Relaxed point defects in PbTi2O5 (Pmmn)

Each is one defect in a periodic cell, named by the atoms that it adds and removes. Nearby atoms may have rearranged, and its site needn't be the most stable one. Unless it was free, the lattice is the bulk crystal's, which may come from another functional.

One O vacancy (O59Pb12Ti24, charge +2), loosely relaxed in r2SCAN:
95
Lattice="0 0 10.1426 11.2311 0 0 0 11.5858 0" pbc="T T T"
O 0.939 7.123 0.236
O 4.671 7.144 0.317
O 8.422 7.148 0.315
O 0.939 10.238 0.264
O 4.671 10.236 0.327
O 8.423 10.232 0.325
Pb 0.93 2.892 0.533
Pb 4.697 2.891 0.583
Pb 8.405 2.892 0.583
Ti 0.934 6.575 1.861
Ti 0.934 10.792 1.887
Ti 4.67 6.916 2.011
Ti 8.426 6.917 2.01
Ti 4.671 10.461 2.022
Ti 8.426 10.459 2.02
O 0.933 1.024 2.325
O 0.934 4.762 2.316
O 2.87 2.893 2.399
O 6.553 2.895 2.428
O 10.226 2.894 2.402
O 4.665 0.812 2.534
O 8.436 0.809 2.53
O 4.664 4.979 2.527
O 8.438 4.983 2.525
O 2.699 6.69 2.57
O 6.548 6.685 2.574
O 10.399 6.694 2.568
O 2.702 10.685 2.586
O 6.548 10.691 2.584
O 10.395 10.683 2.584
O 4.621 8.686 2.728
O 8.47 8.685 2.73
Ti 2.836 1.128 3.077
Ti 6.552 1.092 3.09
Ti 10.263 1.128 3.078
Ti 2.834 4.661 3.071
Ti 6.552 4.701 3.084
Ti 10.267 4.662 3.069
Pb 2.865 8.683 4.542
Pb 6.548 8.684 4.455
Pb 10.227 8.683 4.543
O 6.557 1.311 4.787
O 10.318 1.347 4.769
O 2.78 1.35 4.769
O 2.777 4.448 4.763
O 6.557 4.489 4.782
O 10.323 4.451 4.762
O 0.935 7.107 5.386
O 4.603 7.177 5.364
O 8.487 7.18 5.364
O 4.604 10.197 5.357
O 8.487 10.194 5.358
O 0.935 10.268 5.375
Pb 0.934 2.902 5.747
Pb 4.684 2.902 5.715
Pb 8.421 2.903 5.713
Ti 0.935 6.893 7.086
Ti 4.67 6.898 7.076
Ti 8.429 6.899 7.076
Ti 0.936 10.491 7.074
Ti 4.67 10.484 7.068
Ti 8.429 10.483 7.068
O 4.681 0.858 7.537
O 8.419 0.855 7.536
O 2.824 2.899 7.487
O 6.553 2.899 7.462
O 10.273 2.899 7.492
O 4.681 4.939 7.547
O 8.42 4.942 7.544
O 0.933 0.867 7.584
O 0.934 4.929 7.589
O 6.549 6.667 7.635
O 6.549 10.715 7.628
O 2.815 6.66 7.675
O 10.286 6.663 7.674
O 0.938 8.694 7.742
O 2.815 10.723 7.666
O 10.287 10.72 7.666
O 4.674 8.693 7.751
O 8.424 8.693 7.754
Ti 6.551 1.099 8.128
Ti 6.552 4.697 8.136
Ti 2.813 1.1 8.152
Ti 10.285 1.099 8.153
Ti 2.812 4.696 8.16
Ti 10.287 4.698 8.16
Pb 2.823 8.693 9.482
Pb 6.549 8.694 9.514
Pb 10.276 8.692 9.48
O 6.553 1.334 9.833
O 6.555 4.456 9.84
O 2.832 1.32 9.86
O 10.26 1.315 9.861
O 2.832 4.469 9.866
O 10.261 4.475 9.867

One Ti vacancy (O60Pb12Ti23, charge -4), loosely relaxed in r2SCAN:
95
Lattice="0 0 10.1426 11.2311 0 0 0 11.5858 0" pbc="T T T"
O 4.61 7.092 0.308
O 8.48 7.097 0.306
O 0.938 10.109 0.346
O 4.815 10.297 0.324
O 8.285 10.292 0.324
Pb 4.66 2.9 0.663
Pb 8.439 2.902 0.661
Pb 0.932 2.965 0.731
Ti 4.678 6.865 2.025
Ti 8.421 6.867 2.023
Ti 4.692 10.475 2.025
Ti 8.411 10.474 2.025
Ti 0.937 10.444 2.07
O 2.885 2.881 2.372
O 6.55 2.859 2.378
O 10.208 2.881 2.374
O 4.707 4.86 2.396
O 8.391 4.863 2.395
O 0.933 0.907 2.542
O 4.703 0.869 2.517
O 8.396 0.866 2.514
O 2.833 10.784 2.523
O 10.27 10.781 2.523
O 0.933 4.671 2.595
O 6.55 6.622 2.613
O 4.741 8.689 2.65
O 8.362 8.689 2.652
O 6.551 10.734 2.68
O 2.964 6.634 2.789
O 10.137 6.636 2.785
O 0.939 8.818 2.83
Ti 6.55 4.669 3.026
Ti 2.815 1.127 3.074
Ti 6.55 1.094 3.109
Ti 10.282 1.126 3.073
Ti 2.757 4.772 3.074
Ti 10.34 4.772 3.074
Pb 2.646 8.437 4.398
Pb 10.459 8.436 4.394
Pb 6.552 8.719 4.449
O 6.554 4.431 4.738
O 2.828 1.382 4.785
O 6.554 1.374 4.812
O 10.264 1.38 4.784
O 2.828 4.467 4.788
O 10.264 4.472 4.788
O 0.943 10.341 5.254
O 4.795 7.063 5.375
O 8.305 7.065 5.375
O 4.774 10.308 5.368
O 8.334 10.304 5.368
O 0.939 7.206 5.564
Pb 4.673 2.933 5.688
Pb 8.425 2.933 5.686
Pb 0.93 3 5.657
Ti 0.938 10.575 6.952
Ti 4.718 6.901 7.075
Ti 8.381 6.902 7.074
Ti 4.681 10.494 7.06
Ti 8.423 10.493 7.06
O 2.834 2.924 7.444
O 10.262 2.925 7.447
Ti 0.935 6.928 7.374
O 0.934 0.946 7.539
O 6.552 2.907 7.484
O 0.932 4.885 7.549
O 4.694 0.894 7.559
O 8.407 0.891 7.557
O 4.7 4.911 7.576
O 8.399 4.914 7.575
O 2.878 6.62 7.59
O 10.223 6.624 7.59
O 2.814 10.808 7.558
O 10.291 10.805 7.557
O 6.549 6.64 7.735
O 4.691 8.7 7.716
O 8.409 8.699 7.72
O 0.937 8.877 7.664
O 6.551 10.735 7.707
Ti 2.809 1.128 8.12
Ti 10.291 1.127 8.119
Ti 2.81 4.7 8.146
Ti 10.286 4.701 8.146
Ti 6.551 1.104 8.157
Ti 6.55 4.681 8.183
O 0.936 7.053 9.346
Pb 2.659 8.547 9.591
Pb 10.444 8.548 9.59
Pb 6.55 8.734 9.563
O 2.797 1.326 9.825
O 10.297 1.322 9.825
O 2.826 4.437 9.846
O 10.265 4.442 9.847
O 6.554 1.33 9.854
O 6.552 4.461 9.888

One Ti vacancy (O60Pb12Ti23, charge -3, atomic moments summing to 0.9 μB), loosely relaxed in r2SCAN:
95
Lattice="0 0 10.1426 11.2311 0 0 0 11.5858 0" pbc="T T T"
O 4.55 7.132 0.293
O 8.559 7.137 0.294
O 0.926 10.071 0.308
O 4.716 10.249 0.288
O 8.401 10.238 0.287
Pb 4.655 2.902 0.654
Pb 8.445 2.902 0.652
Pb 0.932 2.966 0.729
Ti 4.669 6.869 2.011
Ti 8.435 6.87 2.013
Ti 4.676 10.47 2
Ti 8.429 10.469 2
Ti 0.935 10.441 2.058
O 2.892 2.881 2.375
O 6.55 2.855 2.364
O 10.203 2.881 2.377
O 4.705 4.871 2.371
O 8.395 4.873 2.37
O 0.932 0.895 2.545
O 4.697 0.853 2.499
O 8.403 0.85 2.495
O 2.824 10.774 2.505
O 10.278 10.772 2.511
O 0.933 4.676 2.607
O 6.552 6.634 2.572
O 6.553 10.722 2.6
O 4.724 8.695 2.651
O 8.382 8.695 2.654
O 2.976 6.64 2.804
O 10.127 6.641 2.808
O 0.937 8.83 2.823
Ti 6.551 4.671 2.997
Ti 2.815 1.129 3.069
Ti 6.551 1.087 3.081
Ti 10.282 1.129 3.07
Ti 2.758 4.771 3.078
Ti 10.34 4.771 3.079
Pb 2.674 8.463 4.376
Pb 10.431 8.462 4.378
Pb 6.55 8.715 4.443
O 6.553 4.441 4.71
O 2.835 1.379 4.78
O 6.554 1.358 4.785
O 10.256 1.377 4.781
O 2.841 4.462 4.789
O 10.252 4.464 4.79
O 0.943 10.329 5.262
O 4.779 7.099 5.425
O 8.318 7.1 5.423
O 4.774 10.276 5.393
O 8.333 10.271 5.396
O 0.94 7.164 5.526
Pb 0.931 2.98 5.646
Pb 4.677 2.931 5.673
Pb 8.42 2.931 5.674
Ti 0.937 10.564 6.957
Ti 4.702 6.909 7.121
Ti 8.396 6.907 7.118
Ti 4.677 10.492 7.081
Ti 8.426 10.49 7.084
Ti 0.934 6.936 7.288
O 2.835 2.922 7.44
O 10.261 2.921 7.443
O 0.934 0.938 7.518
O 6.551 2.91 7.502
O 4.694 0.882 7.557
O 8.407 0.878 7.557
O 0.933 4.905 7.565
O 4.695 4.93 7.588
O 8.402 4.932 7.587
O 2.844 6.634 7.647
O 10.255 6.634 7.637
O 2.807 10.795 7.578
O 10.298 10.791 7.579
O 0.938 8.844 7.654
O 6.551 10.712 7.732
O 6.549 6.668 7.761
O 4.647 8.704 7.787
O 8.458 8.701 7.793
Ti 2.806 1.126 8.117
Ti 10.294 1.125 8.117
Ti 2.806 4.689 8.147
Ti 10.29 4.69 8.146
Ti 6.551 1.102 8.161
Ti 6.549 4.688 8.189
O 0.923 7.091 9.445
Pb 2.702 8.61 9.59
Pb 10.389 8.605 9.588
Pb 6.545 8.735 9.558
O 2.786 1.326 9.821
O 10.309 1.323 9.821
O 2.809 4.439 9.849
O 10.282 4.438 9.848
O 6.554 1.303 9.86
O 6.552 4.479 9.894

One Pb vacancy (O60Pb11Ti24, charge -2), loosely relaxed in r2SCAN:
95
Lattice="0 0 10.1426 11.2311 0 0 0 11.5858 0" pbc="T T T"
O 0.942 7.137 0.291
O 4.702 7.16 0.298
O 8.406 7.163 0.3
O 0.946 10.245 0.287
O 4.7 10.222 0.295
O 8.406 10.22 0.294
Pb 4.552 2.901 0.604
Pb 8.551 2.903 0.602
Ti 0.94 6.893 1.998
Ti 4.682 6.899 2.001
Ti 8.425 6.9 2.002
Ti 0.94 10.493 1.993
Ti 4.683 10.487 1.997
Ti 8.426 10.486 1.996
O 2.889 2.9 2.432
O 6.553 2.901 2.434
O 10.206 2.9 2.437
O 4.688 0.838 2.492
O 8.418 0.835 2.491
O 4.688 4.962 2.497
O 8.419 4.964 2.494
O 0.936 0.817 2.565
O 0.937 4.983 2.572
O 2.816 6.672 2.568
O 6.553 6.681 2.595
O 10.294 6.675 2.568
O 2.816 10.712 2.565
O 6.553 10.706 2.59
O 10.295 10.71 2.56
O 0.942 8.694 2.677
O 4.68 8.693 2.694
O 8.427 8.694 2.697
Ti 2.788 1.13 3.049
Ti 10.317 1.129 3.049
Ti 6.554 1.112 3.067
Ti 2.788 4.668 3.054
Ti 6.554 4.688 3.071
Ti 10.317 4.669 3.054
Pb 2.803 8.697 4.43
Pb 6.554 8.694 4.421
Pb 10.305 8.695 4.427
O 2.788 1.349 4.764
O 6.557 1.324 4.775
O 10.317 1.347 4.763
O 2.791 4.448 4.768
O 6.56 4.474 4.779
O 10.313 4.45 4.768
O 4.66 7.142 5.346
O 8.441 7.146 5.345
O 4.66 10.244 5.349
O 8.442 10.241 5.349
O 0.942 7.129 5.385
O 0.944 10.257 5.391
Pb 0.937 2.896 5.726
Pb 4.659 2.896 5.671
Pb 8.453 2.897 5.67
Ti 4.676 6.896 7.05
Ti 8.43 6.897 7.049
Ti 0.939 6.893 7.089
Ti 0.94 10.489 7.094
Ti 4.676 10.487 7.053
Ti 8.43 10.486 7.052
O 6.554 2.897 7.427
O 4.681 0.855 7.494
O 8.424 0.853 7.492
O 2.836 2.898 7.49
O 10.264 2.897 7.492
O 4.681 4.941 7.49
O 8.425 4.944 7.485
O 0.936 0.846 7.614
O 0.936 4.951 7.61
O 6.553 6.676 7.623
O 6.553 10.706 7.627
O 2.817 6.666 7.658
O 10.291 6.669 7.655
O 4.674 8.691 7.734
O 8.433 8.691 7.736
O 2.818 10.715 7.664
O 10.292 10.712 7.661
O 0.941 8.69 7.765
Ti 6.554 1.103 8.097
Ti 6.555 4.693 8.091
Ti 2.821 1.104 8.177
Ti 10.283 1.102 8.176
Ti 2.821 4.693 8.174
Ti 10.283 4.693 8.174
Pb 2.814 8.689 9.521
Pb 6.556 8.69 9.501
Pb 10.293 8.689 9.519
O 6.556 1.305 9.788
O 6.561 4.494 9.782
O 10.109 1.247 9.855
O 2.987 1.252 9.856
O 2.989 4.549 9.853
O 10.108 4.553 9.851

One Pb vacancy (O60Pb11Ti24, charge -1, atomic moments summing to 0.9 μB), loosely relaxed in r2SCAN:
95
Lattice="0 0 10.1426 11.2311 0 0 0 11.5858 0" pbc="T T T"
O 0.946 7.13 0.294
O 4.706 7.155 0.299
O 8.402 7.158 0.301
O 4.705 10.227 0.296
O 8.403 10.224 0.295
O 0.944 10.253 0.289
Pb 4.546 2.902 0.601
Pb 8.552 2.901 0.603
Ti 0.941 6.895 2.002
Ti 4.681 6.901 2.003
Ti 8.426 6.904 2.003
Ti 0.941 10.491 1.997
Ti 4.682 10.484 1.998
Ti 8.427 10.481 1.998
O 6.566 2.901 2.318
O 2.925 2.9 2.397
O 10.168 2.899 2.394
O 4.692 0.846 2.465
O 8.416 0.842 2.461
O 4.692 4.954 2.469
O 8.416 4.957 2.466
O 0.937 0.83 2.553
O 0.937 4.97 2.557
O 2.816 6.665 2.57
O 6.554 6.675 2.598
O 10.295 6.668 2.568
O 2.816 10.719 2.566
O 6.554 10.71 2.592
O 10.295 10.717 2.562
O 0.942 8.694 2.682
O 4.677 8.693 2.698
O 8.43 8.694 2.702
Ti 2.79 1.128 3.029
Ti 6.554 1.112 3.026
Ti 10.316 1.126 3.027
Ti 2.79 4.67 3.033
Ti 6.554 4.688 3.031
Ti 10.316 4.672 3.031
Pb 2.803 8.695 4.449
Pb 6.554 8.694 4.433
Pb 10.302 8.695 4.446
O 2.793 1.367 4.742
O 6.557 1.362 4.731
O 10.308 1.365 4.739
O 2.794 4.431 4.746
O 6.556 4.436 4.736
O 10.307 4.432 4.743
O 0.943 7.123 5.413
O 4.66 7.137 5.359
O 8.441 7.14 5.359
O 4.659 10.25 5.362
O 8.442 10.247 5.362
O 0.943 10.262 5.418
Pb 8.457 2.897 5.649
Pb 0.939 2.897 5.725
Pb 4.649 2.896 5.655
Ti 0.939 6.891 7.116
Ti 4.678 6.895 7.062
Ti 8.428 6.897 7.062
Ti 0.94 10.491 7.122
Ti 4.678 10.488 7.065
Ti 8.429 10.485 7.064
O 6.561 2.898 7.393
O 4.69 0.869 7.511
O 8.419 0.865 7.506
O 2.841 2.898 7.488
O 10.254 2.898 7.489
O 4.69 4.928 7.509
O 8.419 4.931 7.502
O 0.934 0.857 7.649
O 0.934 4.941 7.645
O 6.553 6.655 7.641
O 6.553 10.728 7.643
O 2.821 6.652 7.678
O 10.287 6.653 7.676
O 4.675 8.691 7.738
O 8.432 8.69 7.741
O 2.822 10.731 7.681
O 10.287 10.729 7.681
O 0.941 8.69 7.784
Ti 6.555 1.122 8.096
Ti 6.556 4.675 8.093
Ti 2.825 1.113 8.184
Ti 10.276 1.113 8.184
Ti 2.826 4.684 8.182
Ti 10.276 4.683 8.18
Pb 2.82 8.69 9.536
Pb 6.555 8.69 9.513
Pb 10.289 8.69 9.534
O 6.565 1.395 9.805
O 6.566 4.405 9.802
O 3.02 1.285 9.869
O 10.066 1.286 9.87
O 3.02 4.517 9.867
O 10.066 4.512 9.866

One interstitial O atom (O61Pb12Ti24, charge -2), loosely relaxed in r2SCAN:
97
Lattice="0 0 10.1426 11.2311 0 0 0 11.5858 0" pbc="T T T"
O 0.996 10.15 0.147
O 4.654 10.144 0.155
O 8.426 10.169 0.165
O 8.425 7.016 0.415
O 0.974 7.059 0.4
O 4.684 7.054 0.406
Pb 0.987 3.026 0.566
Pb 4.664 3.025 0.565
Pb 8.451 3.199 0.609
Ti 0.957 10.516 1.832
Ti 4.683 10.516 1.837
Ti 8.431 10.515 1.851
Ti 0.964 6.937 2.11
Ti 4.68 6.935 2.118
Ti 8.435 6.922 2.129
O 8.432 0.91 2.284
O 0.967 0.89 2.361
O 4.672 0.894 2.371
O 6.53 3.009 2.409
O 10.353 3.011 2.413
O 2.82 10.764 2.418
O 6.557 10.766 2.382
O 10.311 10.763 2.37
O 2.817 2.977 2.484
O 0.97 8.79 2.647
O 8.432 8.771 2.64
O 0.968 5.012 2.651
O 4.678 5.01 2.667
O 8.442 5.014 2.74
O 2.821 6.726 2.726
O 6.553 6.711 2.7
O 10.321 6.715 2.691
O 4.673 8.788 2.651
Ti 10.312 1.151 2.849
Ti 6.555 1.152 2.86
Ti 2.818 1.13 2.964
Ti 2.82 4.731 3.249
Ti 6.545 4.736 3.234
Ti 10.338 4.738 3.233
Pb 6.569 8.783 4.412
Pb 10.322 8.79 4.406
Pb 2.826 8.856 4.443
O 6.586 1.243 4.575
O 10.29 1.237 4.563
O 2.817 1.188 4.681
O 2.812 4.421 4.936
O 6.499 4.423 4.917
O 10.398 4.425 4.916
O 0.973 7.204 5.241
O 4.657 7.199 5.238
O 8.435 7.153 5.223
O 8.437 10.104 5.338
O 0.888 10.282 5.493
O 4.748 10.281 5.479
Pb 8.441 2.603 5.612
Pb 0.922 2.626 5.696
Pb 4.715 2.618 5.697
Ti 8.432 6.841 6.925
Ti 0.94 6.862 6.934
Ti 4.693 6.862 6.932
O 8.456 0.718 6.982
Ti 8.437 10.46 7.035
Ti 0.912 10.479 7.202
Ti 4.732 10.484 7.188
O 2.815 2.792 7.388
O 6.555 2.76 7.404
O 10.324 2.762 7.421
O 0.941 4.883 7.375
O 4.694 4.88 7.378
O 8.436 4.869 7.405
O 4.654 0.806 7.531
O 2.818 6.621 7.482
O 6.561 6.579 7.478
O 10.304 6.582 7.478
O 0.972 0.802 7.56
O 0.903 8.59 7.744
O 4.739 8.593 7.733
O 8.436 8.561 7.724
O 2.822 10.62 7.761
O 6.619 10.704 7.833
Ti 2.817 4.633 7.904
Ti 6.564 4.596 7.926
Ti 10.306 4.6 7.933
O 10.256 10.69 7.856
Ti 2.817 1.037 8.179
Ti 6.762 1.093 8.376
Ti 10.109 1.091 8.382
O 8.426 1.555 9.183
Pb 2.822 8.534 9.467
Pb 6.581 8.547 9.467
Pb 10.287 8.563 9.465
O 6.562 4.449 9.643
O 2.818 4.509 9.61
O 10.318 4.466 9.651
O 2.824 1.42 9.874
O 6.045 1.304 9.954
O 10.786 1.321 9.979

One interstitial O atom (O61Pb12Ti24, charge -1, atomic moments summing to 0.9 μB), loosely relaxed in r2SCAN:
97
Lattice="0 0 10.1426 11.2311 0 0 0 11.5858 0" pbc="T T T"
O 1.002 10.153 0.179
O 4.642 10.153 0.181
O 8.433 10.184 0.167
O 0.961 7.062 0.394
O 4.683 7.062 0.395
O 8.432 7.066 0.377
Pb 0.994 3.017 0.58
Pb 4.651 3.016 0.581
Pb 8.442 3.103 0.613
Ti 0.96 10.505 1.865
Ti 4.68 10.507 1.865
Ti 8.434 10.501 1.86
Ti 0.957 6.927 2.104
Ti 4.681 6.928 2.105
Ti 8.433 6.92 2.087
O 8.434 0.887 2.284
O 6.571 2.984 2.343
O 10.301 2.985 2.344
O 0.962 0.892 2.373
O 4.675 0.894 2.375
O 6.557 10.755 2.404
O 10.312 10.753 2.403
O 2.818 2.967 2.45
O 2.819 10.757 2.461
O 0.955 4.984 2.62
O 4.683 4.984 2.623
O 8.435 4.976 2.582
O 8.434 8.758 2.644
O 2.819 6.703 2.709
O 6.56 6.699 2.68
O 10.308 6.699 2.678
O 0.965 8.769 2.662
O 4.676 8.769 2.663
Ti 6.558 1.136 2.871
Ti 10.309 1.135 2.87
Ti 2.818 1.125 2.976
Ti 2.819 4.722 3.213
Ti 6.55 4.723 3.164
Ti 10.319 4.723 3.164
Pb 6.567 8.772 4.415
Pb 10.318 8.774 4.415
Pb 2.826 8.824 4.452
O 6.594 1.278 4.581
O 10.28 1.277 4.58
O 2.82 1.222 4.69
O 6.534 4.407 4.846
O 10.344 4.408 4.846
O 2.818 4.425 4.904
O 8.433 7.153 5.245
O 0.95 7.182 5.253
O 4.69 7.182 5.253
O 8.439 10.161 5.38
O 0.903 10.278 5.469
O 4.741 10.279 5.466
Pb 8.436 2.674 5.621
Pb 0.929 2.689 5.681
Pb 4.712 2.684 5.683
Ti 8.433 6.841 6.943
Ti 0.937 6.86 6.949
Ti 4.701 6.862 6.949
O 8.443 0.759 7.082
Ti 8.438 10.435 7.081
Ti 0.926 10.468 7.177
Ti 4.721 10.471 7.174
O 2.82 2.809 7.401
O 6.509 2.793 7.42
O 10.367 2.794 7.423
O 0.935 4.893 7.428
O 4.703 4.893 7.43
O 8.436 4.858 7.398
O 2.819 6.618 7.485
O 6.571 6.585 7.518
O 10.297 6.586 7.517
O 0.96 0.812 7.567
O 4.681 0.814 7.563
O 0.914 8.6 7.736
O 4.729 8.602 7.733
O 8.436 8.579 7.727
O 2.824 10.648 7.736
O 6.604 10.701 7.824
O 10.274 10.697 7.827
Ti 2.818 4.649 7.951
Ti 6.577 4.609 7.982
Ti 10.292 4.61 7.983
Ti 2.82 1.056 8.175
Ti 6.645 1.087 8.336
Ti 10.23 1.087 8.335
O 8.434 1.59 9.029
Pb 2.824 8.543 9.482
Pb 6.575 8.567 9.486
Pb 10.303 8.568 9.486
O 6.656 4.437 9.704
O 10.217 4.441 9.705
O 2.817 4.516 9.657
O 2.822 1.416 9.869
O 6.105 1.292 9.969
O 10.76 1.297 9.972

One interstitial Ti atom (O60Pb12Ti25, charge +4), loosely relaxed in r2SCAN:
97
Lattice="0 0 10.1426 11.2311 0 0 0 11.5858 0" pbc="T T T"
O 1.025 10.152 0.146
O 4.594 10.151 0.146
O 8.425 6.891 0.323
O 1.008 7.025 0.463
O 4.605 7.026 0.462
Pb 0.979 3.08 0.642
Pb 4.637 3.08 0.642
Pb 8.425 3.136 0.605
Ti 8.424 10.54 1.549
Ti 0.949 10.512 1.826
Ti 4.667 10.512 1.826
Ti 8.424 6.938 2.031
O 8.424 0.902 2.139
Ti 0.962 6.936 2.184
Ti 4.653 6.936 2.183
O 6.59 10.82 2.161
O 10.257 10.82 2.16
O 8.423 8.843 2.325
O 0.902 0.89 2.456
O 4.714 0.89 2.456
O 6.588 2.945 2.516
O 10.259 2.945 2.516
O 2.807 2.98 2.452
O 2.808 10.79 2.462
O 8.423 4.979 2.602
O 0.94 4.973 2.659
O 4.676 4.973 2.658
O 6.556 6.718 2.673
O 10.29 6.718 2.674
O 0.91 8.805 2.679
O 4.706 8.806 2.679
Ti 6.59 1.102 2.813
Ti 10.257 1.102 2.813
O 2.808 6.701 2.799
Ti 2.808 1.139 3
Ti 2.808 4.722 3.235
Ti 6.554 4.77 3.176
Ti 10.292 4.77 3.176
Pb 6.502 8.774 4.442
Pb 10.346 8.775 4.443
Pb 2.808 8.957 4.46
O 6.908 0.897 4.606
O 9.944 0.898 4.607
O 2.806 1.308 4.713
O 2.81 4.369 4.943
O 6.585 4.592 4.899
O 10.259 4.594 4.899
O 4.759 7.249 5.217
O 0.853 7.25 5.219
O 8.422 7.209 5.307
Ti 8.426 0.399 5.541
O 0.85 10.278 5.546
O 4.769 10.277 5.546
Pb 1.008 2.816 5.705
Pb 4.609 2.815 5.705
Pb 8.425 3.386 5.692
O 8.425 10.262 5.824
Ti 0.935 6.871 6.907
Ti 4.68 6.87 6.905
Ti 8.423 6.843 6.985
Ti 0.92 10.436 7.256
Ti 4.696 10.435 7.256
O 8.424 0.819 7.439
O 2.809 2.824 7.371
O 0.942 4.886 7.404
O 4.674 4.886 7.403
O 8.423 4.891 7.45
O 2.808 6.611 7.437
O 6.576 2.867 7.458
O 10.271 2.868 7.458
O 6.539 6.613 7.58
O 10.306 6.613 7.58
O 0.938 0.856 7.689
O 4.678 0.856 7.69
O 0.896 8.576 7.763
O 4.719 8.576 7.762
O 2.809 10.694 7.766
O 8.424 8.518 7.87
Ti 8.424 10.31 7.943
O 6.549 10.741 7.889
O 10.299 10.741 7.889
Ti 2.808 4.67 7.995
Ti 6.5 4.677 8.076
Ti 10.348 4.677 8.076
Ti 2.808 1.074 8.252
Ti 6.494 1.145 8.252
Ti 10.353 1.146 8.252
Pb 2.807 8.536 9.515
Pb 6.385 8.275 9.608
Pb 10.463 8.276 9.609
O 2.809 4.48 9.702
O 6.475 4.535 9.784
O 10.373 4.535 9.785
O 2.808 1.437 9.933
O 6.57 1.46 9.94
O 10.276 1.461 9.939
O 8.423 10.366 9.904

One interstitial Ti atom (O60Pb12Ti25, charge +3, atomic moments summing to 0.9 μB), loosely relaxed in r2SCAN:
97
Lattice="0 0 10.1426 11.2311 0 0 0 11.5858 0" pbc="T T T"
O 1.03 10.153 0.143
O 4.589 10.151 0.144
O 8.426 6.912 0.333
O 1.006 7.029 0.463
O 4.61 7.031 0.463
Pb 8.425 3.132 0.637
Pb 0.974 3.078 0.666
Pb 4.642 3.079 0.668
Ti 8.422 10.54 1.558
Ti 0.946 10.517 1.827
Ti 4.667 10.518 1.827
Ti 8.426 6.94 2.047
O 8.425 0.896 2.132
Ti 0.963 6.935 2.188
Ti 4.658 6.936 2.188
O 6.586 10.798 2.167
O 10.259 10.801 2.167
O 0.917 0.894 2.426
O 4.701 0.893 2.429
O 2.808 2.987 2.447
O 8.424 8.84 2.354
O 6.587 2.959 2.513
O 10.263 2.959 2.512
O 2.807 10.77 2.47
O 0.943 4.974 2.649
O 4.672 4.975 2.648
O 8.423 4.983 2.605
O 6.555 6.735 2.685
O 10.295 6.735 2.686
O 0.912 8.807 2.683
O 4.702 8.808 2.684
Ti 6.591 1.1 2.802
Ti 10.259 1.101 2.802
O 2.809 6.719 2.809
Ti 2.809 1.134 2.989
Ti 2.806 4.729 3.233
Ti 6.552 4.773 3.18
Ti 10.291 4.773 3.179
Pb 6.51 8.788 4.424
Pb 10.34 8.787 4.424
Pb 2.808 8.958 4.444
O 6.913 0.897 4.61
O 9.942 0.896 4.609
O 2.806 1.312 4.709
O 2.809 4.364 4.945
O 6.58 4.583 4.912
O 10.264 4.584 4.91
O 0.852 7.25 5.22
O 4.762 7.251 5.218
O 8.421 7.216 5.303
Ti 8.427 0.404 5.538
O 0.852 10.28 5.549
O 4.766 10.279 5.549
Pb 1.008 2.808 5.687
Pb 4.607 2.808 5.686
Pb 8.423 3.381 5.671
O 8.425 10.264 5.833
Ti 0.933 6.87 6.906
Ti 4.681 6.87 6.905
Ti 8.423 6.845 6.98
Ti 0.92 10.434 7.259
Ti 4.696 10.435 7.259
O 2.808 2.821 7.367
O 0.942 4.884 7.399
O 4.674 4.884 7.399
O 8.423 4.888 7.443
O 2.807 6.607 7.436
O 8.422 0.81 7.458
O 6.576 2.862 7.455
O 10.269 2.861 7.455
O 6.538 6.611 7.575
O 10.307 6.61 7.575
O 0.939 0.858 7.686
O 4.676 0.857 7.686
O 0.901 8.573 7.764
O 4.714 8.573 7.763
O 2.808 10.694 7.772
O 8.425 8.507 7.873
Ti 8.423 10.309 7.945
O 6.538 10.734 7.903
O 10.309 10.736 7.901
Ti 2.807 4.666 7.989
Ti 6.501 4.673 8.066
Ti 10.345 4.671 8.066
Ti 2.807 1.077 8.25
Ti 6.495 1.14 8.252
Ti 10.351 1.14 8.253
Pb 2.807 8.536 9.526
Pb 6.391 8.287 9.615
Pb 10.459 8.287 9.616
O 2.809 4.479 9.696
O 6.48 4.536 9.774
O 10.368 4.534 9.774
O 2.808 1.439 9.931
O 6.571 1.459 9.938
O 10.275 1.459 9.939
O 8.423 10.35 9.904
